Relaxed structures from a DFT study of these cases:
- HfCl4 adsorbed on a full inhibitor layer of butylphosphonic acid (bound by BuPO3H2 → PC4H10O3* + ½ H2; 5.7 per nm²) on bare Ru(0001)
- the reaction [C4H10O3P]H* + HfCl4 → [C4H10O3P]HfCl3* + HCl at a full inhibitor layer of butylphosphonic acid (bound by BuPO3H2 → PC4H10O3* + ½ H2; 5.7 per nm²) on bare Ru(0001)
- the reaction HfCl4 → HfCl3* + Cl* at a full inhibitor layer of butylphosphonic acid (bound by BuPO3H2 → PC4H10O3* + ½ H2; 5.7 per nm²) on bare Ru(0001)
- HfCl4 adsorbed on a full inhibitor layer of butylphosphonic acid (bound by BuPO3H2 → PC4H10O3* + ½ H2; 5.7 per nm²), less one molecule per cell, on bare Ru(0001)
- the reaction [C4H10O3P]H* + HfCl4 → [C4H10O3P]HfCl3* + HCl at a full inhibitor layer of butylphosphonic acid (bound by BuPO3H2 → PC4H10O3* + ½ H2; 5.7 per nm²), less one molecule per cell, on bare Ru(0001)
- the reaction HfCl4 → HfCl3* + Cl* at a full inhibitor layer of butylphosphonic acid (bound by BuPO3H2 → PC4H10O3* + ½ H2; 5.7 per nm²), less one molecule per cell, on bare Ru(0001)

They can include metastable forms and reference structures, such as a clean host or a free molecule. Learned potentials proposed many of the starting structures, and made any amorphous part.

A slab (C36Cl4H90HfO27P9Ru100), relaxed in r2SCAN+rVV10 with the first 50 atoms held:
267
Lattice="13.485 0 0 -6.7425 11.6784 0 0 0 32.5" pbc="T T F"
Ru 0 1.557 6
Ru 2.697 1.557 6
Ru 5.394 1.557 6
Ru 8.091 1.557 6
Ru 10.788 1.557 6
Ru -1.349 3.893 6
Ru 1.348 3.893 6
Ru 4.045 3.893 6
Ru 6.742 3.893 6
Ru 9.439 3.893 6
Ru -2.697 6.229 6
Ru 0 6.229 6
Ru 2.697 6.229 6
Ru 5.394 6.229 6
Ru 8.091 6.229 6
Ru -4.046 8.564 6
Ru -1.349 8.564 6
Ru 1.348 8.564 6
Ru 4.045 8.564 6
Ru 6.742 8.564 6
Ru -5.394 10.9 6
Ru -2.697 10.9 6
Ru 0 10.9 6
Ru 2.697 10.9 6
Ru 5.394 10.9 6
Ru 1.348 0.779 8.126
Ru 4.045 0.779 8.126
Ru 6.742 0.779 8.126
Ru 9.439 0.779 8.126
Ru 12.136 0.779 8.126
Ru 0 3.114 8.126
Ru 2.697 3.114 8.126
Ru 5.394 3.114 8.126
Ru 8.091 3.114 8.126
Ru 10.788 3.114 8.126
Ru -1.349 5.45 8.126
Ru 1.348 5.45 8.126
Ru 4.045 5.45 8.126
Ru 6.742 5.45 8.126
Ru 9.439 5.45 8.126
Ru -2.697 7.786 8.126
Ru 0 7.786 8.126
Ru 2.697 7.786 8.126
Ru 5.394 7.786 8.126
Ru 8.091 7.786 8.126
Ru -4.046 10.121 8.126
Ru -1.349 10.121 8.126
Ru 1.348 10.121 8.126
Ru 4.045 10.121 8.126
Ru 6.742 10.121 8.126
Ru 5.4 1.553 10.241
Ru 10.787 1.555 10.243
Ru 5.393 6.23 10.25
Ru 0.004 1.562 10.258
Ru 2.699 1.558 10.251
Ru 8.091 1.561 10.257
Ru -1.349 3.889 10.267
Ru 1.343 3.899 10.264
Ru 4.04 3.898 10.251
Ru 6.754 3.893 10.254
Ru 9.428 3.892 10.271
Ru -2.701 6.226 10.266
Ru 0.001 6.225 10.265
Ru 2.689 6.233 10.269
Ru 8.092 6.233 10.256
Ru -4.048 8.56 10.256
Ru -1.345 8.563 10.255
Ru 1.351 8.559 10.268
Ru 4.044 8.562 10.26
Ru 6.742 8.565 10.257
Ru -5.394 10.9 10.259
Ru -2.69 10.895 10.252
Ru 0.01 10.895 10.257
Ru 2.705 10.886 10.257
Ru 5.395 10.898 10.26
Ru 9.436 0.75 12.263
Ru 1.365 0.783 12.297
Ru 4.064 0.781 12.265
Ru 6.733 0.768 12.283
Ru 12.128 0.797 12.27
Ru 0 3.109 12.314
Ru 2.691 3.113 12.279
Ru 5.389 3.11 12.255
Ru 8.077 3.088 12.33
Ru 10.771 3.097 12.286
Ru -1.362 5.446 12.301
Ru 6.738 5.445 12.277
Ru 1.349 5.464 12.313
Ru 4.047 5.466 12.296
Ru 9.423 5.459 12.301
Ru -2.693 7.788 12.285
Ru -0.004 7.772 12.287
Ru 2.718 7.802 12.322
Ru 5.397 7.782 12.255
Ru 8.075 7.796 12.3
Ru -4.034 10.123 12.278
Ru -1.314 10.127 12.289
Ru 1.374 10.106 12.284
Ru 4.065 10.093 12.318
Ru 6.745 10.121 12.299
O 9.3 0.592 14.312
O 12.041 0.807 14.33
O 4.076 0.783 14.355
O 2.641 3.137 14.4
O 10.679 3.107 14.369
O 5.223 3.21 14.435
O 6.654 5.274 14.356
O 9.456 5.411 14.438
O -0.159 7.701 14.372
O 8.129 7.951 14.395
O -3.923 10.203 14.418
O 1.536 0.629 14.501
O 7.997 2.826 14.524
O 0.089 3.254 14.492
O 1.383 5.375 14.455
O 4.127 5.484 14.548
O -2.609 8.053 14.512
O 4.321 10.043 14.493
O -1.118 10.095 14.459
O 6.776 0.698 14.565
H 4.288 2.886 14.585
H -0.832 4.462 14.644
O -1.528 5.223 14.641
O 3.04 7.731 14.592
H -3.291 8.797 14.602
O 6.732 10.444 14.581
H -6.038 11.261 14.589
H 3.449 6.81 14.725
H -0.172 11.418 14.759
P 8.181 1.389 14.95
P 1.424 3.906 14.914
P 10.555 4.496 14.945
P 5.314 11.105 14.926
P -3.838 11.666 14.886
P 5.384 4.731 14.953
P -1.168 8.655 14.951
H 5.476 8.495 15.086
O 1.56 9.588 15.516
H 8.224 5.809 15.609
H 1.189 6.511 15.606
O 5.883 7.792 15.643
P 7.466 7.749 15.701
P 2.269 8.338 15.853
O 7.846 6.371 16.345
O 1.435 7.102 16.379
H -0.696 1.643 16.495
C 8.542 1.159 16.702
H 9.591 1.479 16.735
C 1.533 3.876 16.713
H 6.655 4.167 16.738
C 10.334 4.309 16.718
C 5.594 4.427 16.711
H 7.661 9.88 16.678
C 5.22 11.342 16.708
C -3.714 11.628 16.683
H 8.557 0.066 16.807
H 3.457 2.062 16.781
H 9.296 3.971 16.815
C -1.257 8.597 16.752
H 5.061 3.496 16.917
H 4.152 11.487 16.901
H 1.693 2.831 16.987
H 10.959 3.463 17.018
H 2.442 4.432 16.975
H -2.313 8.416 16.981
H -4.411 8.877 16.95
C 7.98 8.885 16.979
H 4.218 9.126 16.989
H -3.191 10.711 16.959
H 0.04 5.385 17.092
H -0.72 7.696 17.056
H -4.729 11.517 17.064
C 12.779 0.843 17.241
H 5.506 10.42 17.219
H -1.203 10.72 17.164
H 4.771 1.052 17.306
C 3.682 1.155 17.346
H -0.518 3.734 17.258
H -3.498 6.36 17.28
C 3.376 8.499 17.255
H 0.334 0.527 17.358
H 0.312 9.91 17.422
C 0.319 4.401 17.469
H 5.515 6.458 17.475
H 3.763 7.502 17.462
C -2.902 5.51 17.621
H -1.856 5.812 17.556
C -0.764 9.797 17.553
H 7.671 2.878 17.691
C 5.288 5.446 17.801
H 6.78 1.391 17.941
C 7.789 1.806 17.857
H 4.217 5.421 18.032
H 11.376 1.989 18.388
C 7.489 8.544 18.384
H 6.393 8.586 18.419
H 2.493 10.123 18.371
C 2.649 9.044 18.487
C 12.259 1.373 18.58
H 7.764 7.514 18.634
H 1.652 8.6 18.565
C 3.203 1.302 18.786
H 2.112 1.428 18.782
H 7.148 5.337 18.83
H 2.293 5.778 18.879
H -0.481 2.045 19.013
H 9.544 2.062 19.05
H 3.644 3.409 19.012
C 0.544 4.487 18.981
C -1.118 9.624 19.025
H 9.173 4.925 19.132
C 6.098 5.115 19.05
C 10.235 5.19 19.069
H -2.202 9.486 19.12
C 8.562 1.593 19.159
H 6.051 4.039 19.229
H 0.788 6.626 19.177
H -5.673 10.524 19.173
H 4.374 11.312 19.209
H 3.386 0.365 19.326
H 8.758 0.522 19.282
H 1.054 3.579 19.324
H 10.785 4.295 19.382
C 1.34 5.712 19.408
H -0.671 8.691 19.392
H -4.318 9.443 19.373
C -5.412 9.49 19.428
H 5.634 0.043 19.544
C 3.852 2.462 19.518
H -0.426 4.499 19.49
C 11.884 0.306 19.596
H 4.936 2.337 19.551
H -3.469 7.248 19.71
H 4.428 9.13 19.701
C 3.401 8.753 19.779
H 3.485 7.669 19.892
C -0.669 10.785 19.893
H 0.415 10.898 19.861
H 5.999 11.378 19.895
C -2.942 6.34 20.015
H -1.872 6.569 20.016
H 5.702 6.932 20.17
C 5.652 5.85 20.302
C 7.9 2.143 20.414
H 7.814 3.231 20.37
H 11.455 0.762 20.495
H 3.496 2.55 20.546
H 1.549 5.7 20.481
H 6.9 1.731 20.559
H 4.62 5.594 20.557
C 7.619 9.165 20.843
H 6.532 9.248 20.941
H 2.677 10.435 20.949
H -0.96 10.649 20.937
H -3.234 6.111 21.042
C 2.721 9.343 21.005
H 7.894 8.143 21.114
H 1.695 8.975 21.094
H 6.28 5.591 21.159
H 8.489 1.898 21.3
H -5.416 9.841 21.572
Cl 1.172 1.286 21.68
H 3.252 9.082 21.922
Cl 11.421 3.264 22.008
Hf -0.697 1.674 22.98
Cl 4.902 11.387 23.371
Cl 0.015 2.502 25.005

A slab (C36Cl4H90HfO27P9Ru100), relaxed in r2SCAN+rVV10 with the first 50 atoms held:
267
Lattice="13.485 0 0 -6.7425 11.6784 0 0 0 32.5" pbc="T T F"
Ru 0 1.557 6
Ru 2.697 1.557 6
Ru 5.394 1.557 6
Ru 8.091 1.557 6
Ru 10.788 1.557 6
Ru -1.349 3.893 6
Ru 1.348 3.893 6
Ru 4.045 3.893 6
Ru 6.742 3.893 6
Ru 9.439 3.893 6
Ru -2.697 6.229 6
Ru 0 6.229 6
Ru 2.697 6.229 6
Ru 5.394 6.229 6
Ru 8.091 6.229 6
Ru -4.046 8.564 6
Ru -1.349 8.564 6
Ru 1.348 8.564 6
Ru 4.045 8.564 6
Ru 6.742 8.564 6
Ru -5.394 10.9 6
Ru -2.697 10.9 6
Ru 0 10.9 6
Ru 2.697 10.9 6
Ru 5.394 10.9 6
Ru 1.348 0.779 8.126
Ru 4.045 0.779 8.126
Ru 6.742 0.779 8.126
Ru 9.439 0.779 8.126
Ru 12.136 0.779 8.126
Ru 0 3.114 8.126
Ru 2.697 3.114 8.126
Ru 5.394 3.114 8.126
Ru 8.091 3.114 8.126
Ru 10.788 3.114 8.126
Ru -1.349 5.45 8.126
Ru 1.348 5.45 8.126
Ru 4.045 5.45 8.126
Ru 6.742 5.45 8.126
Ru 9.439 5.45 8.126
Ru -2.697 7.786 8.126
Ru 0 7.786 8.126
Ru 2.697 7.786 8.126
Ru 5.394 7.786 8.126
Ru 8.091 7.786 8.126
Ru -4.046 10.121 8.126
Ru -1.349 10.121 8.126
Ru 1.348 10.121 8.126
Ru 4.045 10.121 8.126
Ru 6.742 10.121 8.126
Ru 5.4 1.552 10.24
Ru 10.786 1.553 10.245
Ru 4.039 3.897 10.248
Ru 5.393 6.23 10.25
Ru 0.003 1.559 10.253
Ru 2.698 1.559 10.25
Ru 8.093 1.562 10.257
Ru -1.346 3.9 10.266
Ru 1.345 3.899 10.259
Ru 6.756 3.893 10.253
Ru 9.427 3.894 10.264
Ru -2.697 6.226 10.271
Ru -0.002 6.224 10.265
Ru 2.688 6.233 10.268
Ru 8.09 6.233 10.259
Ru -4.049 8.559 10.258
Ru -1.347 8.565 10.254
Ru 1.354 8.561 10.265
Ru 4.045 8.561 10.259
Ru 6.741 8.563 10.258
Ru -5.395 10.898 10.258
Ru -2.692 10.896 10.25
Ru 0.011 10.897 10.254
Ru 2.706 10.888 10.257
Ru 5.395 10.896 10.259
Ru 5.389 3.108 12.248
Ru 1.363 0.78 12.296
Ru 4.062 0.783 12.266
Ru 6.739 0.773 12.283
Ru 9.439 0.75 12.267
Ru 12.127 0.79 12.27
Ru 0 3.102 12.298
Ru 2.689 3.115 12.282
Ru 8.088 3.088 12.329
Ru 10.782 3.107 12.274
Ru 6.734 5.442 12.285
Ru 9.419 5.444 12.295
Ru -1.36 5.458 12.332
Ru 1.337 5.456 12.313
Ru 4.041 5.46 12.294
Ru -2.692 7.795 12.289
Ru -0.002 7.782 12.279
Ru 2.718 7.799 12.323
Ru 5.396 7.778 12.255
Ru 8.073 7.792 12.308
Ru -4.036 10.124 12.277
Ru -1.313 10.138 12.283
Ru 1.376 10.107 12.28
Ru 4.064 10.09 12.318
Ru 6.745 10.116 12.301
O 9.321 0.593 14.324
O 4.067 0.801 14.368
O 12.031 0.8 14.351
O 0.056 3.1 14.439
O 2.595 3.141 14.386
O 5.244 3.178 14.42
O 1.295 5.324 14.429
O 6.623 5.253 14.376
O 9.412 5.299 14.397
O -0.121 7.775 14.35
O 8.138 7.919 14.413
O -1.109 10.147 14.448
O -3.921 10.209 14.42
O 1.528 0.62 14.512
O 8.075 2.846 14.517
O 10.888 3.208 14.485
O -1.52 5.478 14.544
O 4.094 5.452 14.533
O -2.589 8.103 14.512
O 4.309 10.037 14.486
O 6.795 0.738 14.571
H 4.374 2.738 14.604
H -1.637 2.951 14.612
O 3.019 7.71 14.589
H -3.262 8.863 14.597
O 6.723 10.437 14.59
H -6.044 11.257 14.599
H 3.418 6.784 14.714
H -0.17 11.458 14.758
P 1.325 3.85 14.879
P -1.145 8.704 14.94
P 5.303 11.088 14.936
P -3.843 11.671 14.897
P 8.21 1.407 14.954
P 5.344 4.7 14.951
P 10.71 4.758 14.959
H 5.49 8.462 15.071
H 8.058 5.707 15.624
H 1.135 6.467 15.569
O 5.882 7.77 15.648
O 1.562 9.569 15.557
P 7.466 7.708 15.714
P 2.239 8.293 15.86
O 1.393 7.051 16.348
O 7.82 6.323 16.365
H -0.535 1.524 16.553
C 8.559 1.204 16.71
H 9.619 1.484 16.741
C 1.446 3.839 16.679
C 5.517 4.38 16.708
C 10.429 4.527 16.727
C -1.227 8.658 16.74
H 7.642 9.824 16.709
C 5.196 11.298 16.719
C -3.715 11.609 16.693
H 3.406 2.051 16.817
H 6.567 4.084 16.757
H 9.394 4.166 16.759
H 8.531 0.116 16.853
H 4.951 3.464 16.897
H 2.332 4.439 16.918
H -3.16 10.705 16.948
H 4.134 11.493 16.896
H 1.654 2.807 16.969
H 11.045 3.683 17.044
H -0.14 5.259 16.979
H -0.687 7.761 17.048
H -2.282 8.472 16.965
H -4.418 8.84 16.985
C 7.974 8.831 17.006
H 4.208 9.016 16.993
H -1.136 10.792 17.099
H -4.726 11.453 17.067
H 5.42 10.351 17.211
C 12.814 0.734 17.296
H -0.568 3.591 17.273
H -3.451 6.555 17.339
C 3.343 8.423 17.267
C 3.635 1.146 17.383
H 4.727 1.066 17.378
C 0.217 4.33 17.425
H 0.326 0.327 17.485
H 5.461 6.408 17.481
H 3.696 7.418 17.489
C -0.75 9.866 17.538
H 0.334 9.945 17.476
H 7.839 3.002 17.668
C -2.877 5.693 17.686
H -1.83 6 17.711
C 7.837 1.923 17.841
C 5.215 5.398 17.8
H 6.787 1.617 17.894
H 4.141 5.387 18.019
H 2.496 10.09 18.346
H 11.438 1.991 18.362
H 6.374 8.489 18.42
C 7.471 8.467 18.401
C 2.636 9.012 18.49
C 12.267 1.317 18.6
H 7.759 7.439 18.641
H 1.633 8.586 18.59
C 3.111 1.278 18.81
H 2.019 1.383 18.774
H 2.107 5.916 18.75
C 0.44 4.53 18.927
H 7.057 5.271 18.856
H 0.545 6.683 18.937
H 3.529 3.391 19.047
H -2.301 9.683 19.012
C -1.205 9.74 18.987
H -0.448 1.944 19.058
H 9.578 1.993 19.077
C 6.005 5.045 19.055
H 9.082 5.115 19.077
C 10.159 5.316 19.093
C 8.547 1.638 19.164
H 5.958 3.966 19.211
H -5.747 10.437 19.242
H 4.217 11.376 19.201
H 8.619 0.554 19.297
H 1.011 3.68 19.325
C 1.148 5.833 19.265
H 3.298 0.343 19.353
H 10.635 4.372 19.383
H -0.53 4.509 19.436
H -0.853 8.783 19.392
H -4.368 9.383 19.428
H 5.709 0.165 19.463
C 8.022 9.403 19.471
C 11.788 0.28 19.603
C 3.711 2.447 19.569
H 4.792 2.328 19.669
H 4.426 9.114 19.68
H -3.443 7.349 19.834
C 3.399 8.745 19.78
H 3.477 7.664 19.918
C -0.731 10.878 19.874
H 5.843 11.263 19.873
H 0.357 10.881 19.954
C -3.007 6.389 20.122
H -1.927 6.535 20.212
H 5.612 6.839 20.21
H 7.922 3.358 20.329
C 5.539 5.755 20.313
H 1.326 5.931 20.337
C 7.918 2.268 20.396
H 11.436 0.753 20.521
H 6.883 1.946 20.534
H 4.495 5.512 20.533
H 3.295 2.538 20.574
C 7.557 9.026 20.869
H 2.677 10.457 20.906
H -1.138 10.803 20.884
H 6.471 9.11 20.962
C 2.739 9.369 21
H -3.39 6.13 21.111
H 7.827 7.993 21.101
H 1.721 8.99 21.126
H 6.134 5.462 21.181
H 8.471 1.992 21.296
H -5.482 9.669 21.629
Cl 1.058 0.965 21.736
H 3.293 9.146 21.914
Cl -1.835 3.383 21.98
Cl 1.713 4.498 22.792
Hf 0.195 2.765 22.892
Cl -0.119 2.166 25.092

A slab (C36H90O27P9Ru100), relaxed in r2SCAN+rVV10 with the first 50 atoms held:
262
Lattice="13.485 0 0 -6.7425 11.6784 0 0 0 30" pbc="T T F"
Ru 0 1.557 6
Ru 2.697 1.557 6
Ru 5.394 1.557 6
Ru 8.091 1.557 6
Ru 10.788 1.557 6
Ru -1.349 3.893 6
Ru 1.348 3.893 6
Ru 4.045 3.893 6
Ru 6.742 3.893 6
Ru 9.439 3.893 6
Ru -2.697 6.229 6
Ru 0 6.229 6
Ru 2.697 6.229 6
Ru 5.394 6.229 6
Ru 8.091 6.229 6
Ru -4.046 8.564 6
Ru -1.349 8.564 6
Ru 1.348 8.564 6
Ru 4.045 8.564 6
Ru 6.742 8.564 6
Ru -5.394 10.9 6
Ru -2.697 10.9 6
Ru 0 10.9 6
Ru 2.697 10.9 6
Ru 5.394 10.9 6
Ru 1.348 0.779 8.126
Ru 4.045 0.779 8.126
Ru 6.742 0.779 8.126
Ru 9.439 0.779 8.126
Ru 12.136 0.779 8.126
Ru 0 3.114 8.126
Ru 2.697 3.114 8.126
Ru 5.394 3.114 8.126
Ru 8.091 3.114 8.126
Ru 10.788 3.114 8.126
Ru -1.349 5.45 8.126
Ru 1.348 5.45 8.126
Ru 4.045 5.45 8.126
Ru 6.742 5.45 8.126
Ru 9.439 5.45 8.126
Ru -2.697 7.786 8.126
Ru 0 7.786 8.126
Ru 2.697 7.786 8.126
Ru 5.394 7.786 8.126
Ru 8.091 7.786 8.126
Ru -4.046 10.121 8.126
Ru -1.349 10.121 8.126
Ru 1.348 10.121 8.126
Ru 4.045 10.121 8.126
Ru 6.742 10.121 8.126
Ru 5.4 1.553 10.242
Ru 10.787 1.553 10.246
Ru 0.003 1.559 10.255
Ru 2.698 1.558 10.251
Ru 8.092 1.562 10.258
Ru -1.346 3.9 10.267
Ru 1.344 3.899 10.259
Ru 4.04 3.898 10.251
Ru 6.754 3.892 10.255
Ru 9.427 3.894 10.265
Ru -2.697 6.225 10.273
Ru -0.002 6.223 10.266
Ru 2.689 6.233 10.268
Ru 5.393 6.229 10.251
Ru 8.091 6.233 10.258
Ru -4.049 8.559 10.259
Ru -1.347 8.564 10.255
Ru 1.353 8.561 10.264
Ru 4.045 8.562 10.259
Ru 6.742 8.564 10.258
Ru -5.394 10.898 10.261
Ru -2.692 10.895 10.251
Ru 0.01 10.898 10.255
Ru 2.706 10.889 10.257
Ru 5.395 10.896 10.261
Ru 1.363 0.78 12.297
Ru 4.063 0.782 12.268
Ru 6.737 0.773 12.283
Ru 9.44 0.751 12.266
Ru 12.128 0.791 12.271
Ru 0 3.104 12.3
Ru 2.689 3.114 12.28
Ru 5.386 3.108 12.254
Ru 8.086 3.09 12.33
Ru 10.781 3.106 12.274
Ru 6.735 5.443 12.283
Ru 9.419 5.443 12.296
Ru -1.358 5.457 12.334
Ru 1.339 5.457 12.314
Ru 4.04 5.464 12.295
Ru -2.691 7.791 12.289
Ru 0.001 7.781 12.281
Ru 2.717 7.802 12.32
Ru 5.397 7.78 12.255
Ru 8.076 7.79 12.305
Ru -4.036 10.121 12.278
Ru -1.314 10.136 12.285
Ru 1.374 10.108 12.279
Ru 4.064 10.092 12.32
Ru 6.745 10.115 12.302
O 9.321 0.6 14.323
O 4.069 0.783 14.363
O 12.032 0.802 14.353
O 0.068 3.104 14.443
O 2.604 3.139 14.393
O 5.196 3.202 14.43
O 1.307 5.328 14.432
O 6.63 5.259 14.372
O 9.414 5.295 14.406
O -0.113 7.769 14.356
O 8.143 7.91 14.409
O -3.926 10.197 14.421
O 1.531 0.615 14.512
O 8.061 2.845 14.523
O 10.881 3.201 14.485
O 4.101 5.48 14.541
O -2.584 8.094 14.515
O 4.307 10.045 14.494
O -1.108 10.139 14.453
O 6.791 0.732 14.568
H -1.65 2.93 14.615
H 4.26 2.877 14.573
O -1.518 5.47 14.555
O 3.025 7.727 14.593
H -3.258 8.854 14.599
O 6.725 10.44 14.596
H -6.039 11.265 14.601
H 3.431 6.801 14.718
H -0.174 11.452 14.757
P 1.333 3.857 14.882
P -1.141 8.696 14.942
P 5.307 11.091 14.941
P -3.84 11.659 14.893
P 8.203 1.404 14.951
P 5.35 4.721 14.953
P 10.713 4.751 14.964
H 5.508 8.448 15.068
H 8.111 5.708 15.619
H 1.153 6.483 15.584
O 1.562 9.58 15.568
P 7.48 7.698 15.712
O 5.896 7.765 15.657
P 2.254 8.31 15.864
O 7.84 6.314 16.361
O 1.417 7.063 16.362
H -0.587 1.566 16.51
C 8.551 1.188 16.706
H 9.61 1.472 16.743
C 1.455 3.847 16.682
C 5.526 4.398 16.711
C 10.432 4.508 16.733
C -1.223 8.645 16.744
H 7.659 9.814 16.697
C 5.211 11.314 16.729
C -3.716 11.6 16.691
H 8.526 0.098 16.838
H 3.387 2.045 16.827
H 6.574 4.093 16.758
H 9.398 4.143 16.766
H 4.952 3.486 16.898
H 2.366 4.411 16.919
H -3.152 10.701 16.945
H 4.147 11.481 16.924
H 1.621 2.808 16.973
H 11.051 3.663 17.042
H -0.064 5.34 17.008
H -2.277 8.454 16.97
H -4.398 8.833 16.973
C 7.994 8.823 16.998
H 4.231 9.038 16.98
H -0.676 7.752 17.052
H -1.148 10.779 17.113
H -4.727 11.428 17.059
H 5.474 10.379 17.228
C 12.806 0.787 17.272
H -0.57 3.689 17.268
C 3.367 8.451 17.265
H 0.336 0.421 17.447
C 3.614 1.14 17.394
H 4.707 1.069 17.404
C 0.25 4.387 17.434
H -3.46 6.527 17.364
H 5.501 6.421 17.498
H 3.718 7.447 17.495
C -0.752 9.855 17.545
H 0.331 9.943 17.478
H 7.81 2.973 17.67
C -2.871 5.669 17.698
H -1.827 5.985 17.707
C 7.818 1.894 17.837
C 5.234 5.414 17.807
H 6.77 1.577 17.884
H 4.159 5.421 18.018
H 11.359 1.961 18.327
H 2.538 10.134 18.332
H 6.399 8.479 18.416
C 7.496 8.472 18.398
C 2.67 9.056 18.485
C 12.263 1.39 18.567
H 1.663 8.64 18.593
H 7.801 7.453 18.658
C 3.068 1.261 18.814
H 1.976 1.354 18.76
H 2.218 5.843 18.785
H -0.501 2.119 18.943
C 0.482 4.538 18.939
H 7.07 5.224 18.866
H -2.292 9.636 19.026
C -1.198 9.717 18.996
H 9.547 1.986 19.088
H 3.481 3.374 19.056
C 6.008 5.039 19.065
H 9.118 5.056 19.11
C 10.19 5.285 19.11
H 0.708 6.684 19.07
C 8.523 1.609 19.163
H 5.92 3.963 19.229
H -5.74 10.467 19.158
H 8.615 0.525 19.286
H 1 3.647 19.314
C 1.27 5.782 19.324
H 4.455 11.34 19.339
H 3.259 0.325 19.354
H 10.695 4.355 19.401
H -0.822 8.768 19.398
C -5.454 9.448 19.439
H -4.358 9.431 19.41
H 5.665 0.144 19.472
H -0.486 4.561 19.451
C 3.641 2.433 19.591
C 11.939 0.392 19.667
H 4.716 2.314 19.738
H 4.464 9.158 19.668
H -3.468 7.317 19.842
C 3.435 8.797 19.775
H 3.507 7.716 19.925
C -0.746 10.865 19.881
H 0.343 10.897 19.951
H 6.086 11.521 19.987
C -2.993 6.375 20.127
H -1.917 6.56 20.189
H 5.675 6.857 20.201
H 7.868 3.306 20.344
C 5.571 5.777 20.318
C 7.869 2.215 20.395
H 1.486 5.801 20.395
H 11.53 0.898 20.546
H 6.834 1.885 20.505
H 4.521 5.567 20.546
H 3.18 2.529 20.577
C 7.552 9.138 20.849
H 6.462 9.181 20.914
H 2.721 10.526 20.88
H -1.142 10.78 20.895
C 2.783 9.44 20.991
H -3.346 6.11 21.126
H 1.765 9.063 21.128
H 6.165 5.477 21.185
H 7.86 8.134 21.153
H 8.405 1.925 21.301
H -5.529 9.848 21.574
H 3.342 9.231 21.905
